Relaxed structures: P-6m2 WN(10-10) on Fm-3m Au(100)

1 cell of WN(10-10) on 1 of Au(100), with [0001] along [011]; the film is strained by +2.2% and +0.7% in the plane and −0.9% along its normal. The learned potential PET-MAD placed the film on the substrate, for up to three pairs of terminations. DFT then relaxed up to 6 Å on each side of the interface, with the rest of the substrate held and the rest of the film rigid, and the same atoms of each slab alone.

The interface (6 Au, 5 N and 5 W atoms), relaxed in r2SCAN+rVV10:
16
Lattice="2.9074 0 0 0 2.9074 0 0 0 36" pbc="T T F"
Au 1.456 1.448 6.556
Au 0.001 2.9 8.593
Au 1.46 1.457 10.66
Au 0.004 0.006 12.718
Au 1.456 1.46 14.766
Au 0.002 0.005 16.795
N 1.466 1.455 19.134
W 0.013 0.001 19.758
N 1.469 0.001 21.447
W 0.014 1.455 22.202
N 1.464 1.454 23.859
W 0.013 0.002 24.663
N 1.468 0.003 26.286
W 0.025 1.457 27.121
N 1.475 1.457 28.763
W 0.016 0.002 29.449

The strained slab of P-6m2 WN(10-10) alone (5 N and 5 W atoms), relaxed in r2SCAN+rVV10:
10
Lattice="2.9074 0 0 0 2.9074 0 0 0 24" pbc="T T F"
N 1.468 1.456 6.812
W 0.014 0 7.492
N 1.469 0.004 9.154
W 0.013 1.458 9.902
N 1.463 1.458 11.569
W 0.013 0.005 12.374
N 1.468 0.007 13.996
W 0.025 1.461 14.831
N 1.474 1.461 16.473
W 0.016 0.006 17.159
